Relaxed structures: Ti2NbSi6

One point defect at a time was put into Ti2NbSi6: Nb-on-Si antisite (10-fold site); Si vacancy (14-fold site); H interstitial. The perfect cell has 36 atoms. Its lattice was held, and the atoms relaxed.

A neutral Nb-on-Si antisite (10-fold site) in Ti2NbSi6 (C222), 36-atom cell, relaxed in r2SCAN:
36
Lattice="-4.7436 0 6.57 4.7436 0 6.57 -4.7436 8.188 0" pbc="T T T"
Ti -1.193 2.066 2.205
Ti -3.628 6.155 2.27
Ti -5.859 6.155 4.3
Si -1.236 0.653 4.396
Ti -3.548 2.054 4.388
Ti 1.193 2.066 4.365
Si -1.112 3.448 4.367
Si -3.596 4.725 4.37
Ti -1.164 6.142 4.406
Si -3.457 7.559 4.393
Nb 4.713 0 6.539
Si -4.739 5.413 6.522
Nb 0.03 0 6.601
Si 2.372 1.327 6.57
Si -2.372 1.361 6.57
Si -4.73 2.744 6.574
Si -0.013 2.744 6.566
Nb 2.372 4.015 6.57
Nb -2.372 4.092 6.57
Si -0.005 5.413 6.618
Nb -7.115 6.743 6.57
Si -2.372 6.833 6.57
Si -3.508 0.653 8.744
Ti -3.58 6.142 8.734
Si -1.286 7.559 8.747
Si 1.256 0.69 8.792
Ti -1.196 2.054 8.752
Si -3.631 3.448 8.773
Si 1.1 3.418 8.79
Si -1.147 4.725 8.77
Si -5.909 4.805 8.769
Si -5.958 7.542 8.843
Si -1.256 0.69 10.918
Si -1.1 3.418 10.92
Si -3.578 4.805 10.941
Si -3.529 7.542 10.867

A neutral Nb-on-Si antisite (10-fold site) in Ti2NbSi6 (C222), 36-atom cell, relaxed in PBEsol:
36
Lattice="-4.7224 0 6.5512 4.7224 0 6.5512 -4.7224 8.151 0" pbc="T T T"
Ti -1.189 2.055 2.196
Ti -3.605 6.13 2.256
Ti -5.84 6.13 4.295
Si -1.214 0.659 4.377
Ti -3.532 2.044 4.376
Ti 1.189 2.055 4.355
Si -1.117 3.423 4.354
Si -3.571 4.714 4.356
Ti -1.161 6.113 4.391
Si -3.453 7.518 4.379
Si -0.011 2.725 6.548
Si -4.716 5.396 6.508
Nb -0.028 8.149 6.521
Si 2.361 1.324 6.551
Si -2.361 1.355 6.551
Si -4.711 2.725 6.554
Nb 2.361 4.002 6.551
Nb -2.361 4.073 6.551
Si -0.007 5.396 6.595
Nb -7.084 6.711 6.551
Si -2.361 6.797 6.551
Nb -4.694 8.149 6.582
Si -3.508 0.659 8.725
Ti -1.19 2.044 8.727
Si -3.605 3.423 8.748
Si -1.151 4.714 8.746
Si -5.887 4.783 8.746
Ti -3.561 6.113 8.712
Si -1.269 7.518 8.724
Si 1.241 0.692 8.767
Si 1.105 3.399 8.765
Si -5.922 7.502 8.813
Si -3.523 7.502 10.841
Si -1.241 0.692 10.887
Si -1.105 3.399 10.889
Si -3.558 4.783 10.907

A neutral Si vacancy (14-fold site) in Ti2NbSi6 (C222), 36-atom cell, relaxed in r2SCAN:
35
Lattice="-4.7436 0 6.57 4.7436 0 6.57 -4.7436 8.188 0" pbc="T T T"
Nb -4.731 8.172 0.036
Si 1.13 0.737 2.215
Ti -1.22 2.067 2.188
Ti -3.546 6.135 2.172
Si -3.468 7.52 4.329
Si -1.232 0.651 4.351
Ti -3.527 2.046 4.411
Ti 1.199 2.052 4.389
Si -1.112 3.442 4.361
Si -3.625 4.752 4.359
Ti -5.916 6.128 4.354
Ti -1.184 6.155 4.366
Si -7.101 6.83 6.502
Nb -4.728 8.184 6.523
Si -2.356 1.291 6.624
Si 2.372 1.323 6.584
Si -4.74 2.744 6.579
Si 0.004 2.759 6.579
Nb -2.369 4.089 6.565
Nb 2.373 4.081 6.565
Si 0.002 5.43 6.56
Si -4.751 5.46 6.578
Si -2.361 6.841 6.567
Si 1.172 0.619 8.789
Ti -1.177 2.02 8.77
Si 1.128 3.43 8.78
Si -3.636 3.451 8.774
Si -1.11 4.747 8.764
Si -5.874 4.815 8.754
Ti -3.548 6.133 8.751
Si -1.286 7.536 8.777
Si -1.114 3.436 10.931
Si -3.611 4.757 10.933
Si -3.51 7.502 10.935
Si -1.207 0.717 11.029

A neutral Si vacancy (14-fold site) in Ti2NbSi6 (C222), 36-atom cell, relaxed in PBEsol:
35
Lattice="-4.7224 0 6.5512 4.7224 0 6.5512 -4.7224 8.151 0" pbc="T T T"
Nb -4.711 8.137 0.033
Si 1.141 0.722 2.21
Ti -1.208 2.054 2.182
Ti -3.529 6.112 2.169
Si -1.216 0.658 4.343
Si -1.118 3.423 4.344
Si -3.596 4.737 4.346
Ti -5.891 6.101 4.347
Ti -1.181 6.132 4.347
Si -3.475 7.479 4.33
Ti -3.512 2.04 4.395
Ti 1.192 2.042 4.375
Nb -2.357 4.071 6.545
Nb 2.361 4.062 6.545
Si 0.001 5.413 6.539
Si -7.067 6.797 6.5
Si -2.352 6.805 6.549
Nb -4.714 8.145 6.521
Si -2.348 1.302 6.594
Si 2.361 1.321 6.563
Si -4.72 2.725 6.558
Si 0.004 2.739 6.559
Si -4.726 5.432 6.555
Ti -1.172 2.009 8.742
Si -3.608 3.429 8.748
Si -1.116 4.732 8.741
Si -5.86 4.795 8.726
Ti -3.541 6.111 8.727
Si 1.163 0.629 8.769
Si 1.133 3.409 8.754
Si -1.267 7.493 8.753
Si -1.121 3.414 10.899
Si -3.585 4.744 10.899
Si -3.497 7.466 10.909
Si -1.195 0.702 10.974

A neutral H interstitial in Ti2NbSi6 (C222), 36-atom cell, relaxed in r2SCAN:
37
Lattice="-4.7436 0 6.57 4.7436 0 6.57 -4.7436 8.188 0" pbc="T T T"
Ti -1.194 2.075 2.188
Ti -3.569 6.153 2.176
H -2.385 2.987 3.273
Si -1.258 0.656 4.357
Ti -3.576 2.075 4.358
Ti 1.17 2.068 4.37
Si -1.023 3.509 4.4
Si -3.665 4.806 4.374
Ti -5.946 6.166 4.378
Ti -1.201 6.153 4.37
Si -3.51 7.55 4.35
Nb -2.384 4.113 6.549
Nb -0.013 0.016 6.558
Si -2.388 1.356 6.551
Si 2.362 1.356 6.566
Si -0.013 2.738 6.558
Si -4.757 2.775 6.558
Nb 2.358 4.113 6.568
Si -4.757 5.458 6.558
Si -0.013 5.454 6.558
Si -7.128 6.872 6.562
Si -2.385 6.872 6.555
Ti -1.196 2.068 8.746
Si 0.996 3.509 8.716
Si -5.849 4.806 8.742
Ti -3.568 6.166 8.739
Si -3.507 0.677 8.763
Si 1.231 0.656 8.759
Si -3.625 3.456 8.762
Si -1.179 4.797 8.767
Si -6.004 7.55 8.766
Si -1.258 7.544 8.762
Si -1.263 0.677 10.924
Si -1.145 3.456 10.925
Si -3.591 4.797 10.92
Si -3.512 7.544 10.925
Nb -0.013 0.015 13.128

A neutral H interstitial in Ti2NbSi6 (C222), 36-atom cell, relaxed in PBEsol:
37
Lattice="-4.7224 0 6.5512 4.7224 0 6.5512 -4.7224 8.151 0" pbc="T T T"
Ti -1.19 2.065 2.182
Ti -3.554 6.126 2.17
H -2.374 2.98 3.264
Si -1.243 0.662 4.344
Ti -3.559 2.065 4.346
Si -3.502 7.51 4.337
Ti 1.167 2.058 4.358
Si -1.02 3.49 4.392
Si -3.633 4.786 4.358
Ti -5.917 6.139 4.365
Ti -1.195 6.126 4.357
Nb -0.013 0.014 6.539
Si -2.378 1.354 6.533
Si 2.352 1.354 6.546
Si -0.013 2.717 6.539
Si -4.736 2.757 6.539
Nb -2.374 4.093 6.531
Nb 2.347 4.093 6.548
Si -4.736 5.436 6.539
Si -0.013 5.435 6.539
Si -7.097 6.834 6.543
Si -2.375 6.834 6.536
Si -3.502 0.679 8.739
Si 1.216 0.662 8.735
Ti -1.193 2.058 8.721
Si -3.602 3.434 8.737
Si 0.993 3.49 8.687
Si -5.839 4.786 8.721
Si -1.184 4.782 8.743
Ti -3.555 6.139 8.714
Si -5.969 7.51 8.741
Si -1.244 7.506 8.738
Si -1.247 0.679 10.891
Si -1.147 3.434 10.893
Si -3.565 4.782 10.887
Si -3.505 7.506 10.892
Nb -0.013 0.014 13.091
